Relaxed structures: Fm-3m Pd(111) on Fddd TiGe2(111)

7 cells of Pd(111) on 2 of TiGe2(111), with [1-21] along [1-10]; the film is strained by +4.2% and +1.1% in the plane and −2.3% along its normal. The learned potential PET-MAD placed the film on the substrate, for up to three pairs of terminations. DFT then relaxed up to 6 Å on each side of the interface, with the rest of the substrate held and the rest of the film rigid, and the same atoms of each slab alone.

The strained slab of Fm-3m Pd(111) alone (Pd42), relaxed in r2SCAN+rVV10:
42
Lattice="4.9729 0 0 -2.4436 9.7539 0 0 0 24" pbc="T T F"
Pd 0.546 0.048 6.553
Pd 3.04 1.442 6.553
Pd 0.563 2.833 6.553
Pd 3.058 4.227 6.555
Pd 0.58 5.621 6.557
Pd 3.07 7.014 6.555
Pd 0.587 8.408 6.554
Pd 2.16 0.051 8.747
Pd -0.32 1.444 8.748
Pd 2.175 2.837 8.749
Pd -0.304 4.23 8.749
Pd 2.199 8.411 8.749
Pd 2.191 5.624 8.751
Pd -0.289 7.018 8.75
Pd 3.781 0.052 10.914
Pd 1.3 1.446 10.914
Pd 3.795 2.839 10.915
Pd 1.315 4.233 10.915
Pd -1.164 5.627 10.915
Pd 1.329 7.02 10.916
Pd -1.153 8.414 10.915
Pd 0.438 0.055 13.084
Pd 2.93 1.448 13.084
Pd 0.45 2.842 13.084
Pd 2.943 4.235 13.084
Pd 0.462 5.628 13.084
Pd 2.955 7.022 13.084
Pd 0.475 8.415 13.084
Pd 2.081 0.056 15.252
Pd 4.574 1.449 15.252
Pd 2.094 2.842 15.252
Pd -0.387 4.236 15.252
Pd 2.106 5.629 15.252
Pd -0.374 7.023 15.252
Pd 2.118 8.416 15.252
Pd 3.727 0.06 17.447
Pd 1.246 1.453 17.447
Pd 3.739 2.847 17.447
Pd 1.259 4.24 17.447
Pd -1.222 5.634 17.447
Pd 1.271 7.027 17.447
Pd -1.21 8.42 17.447
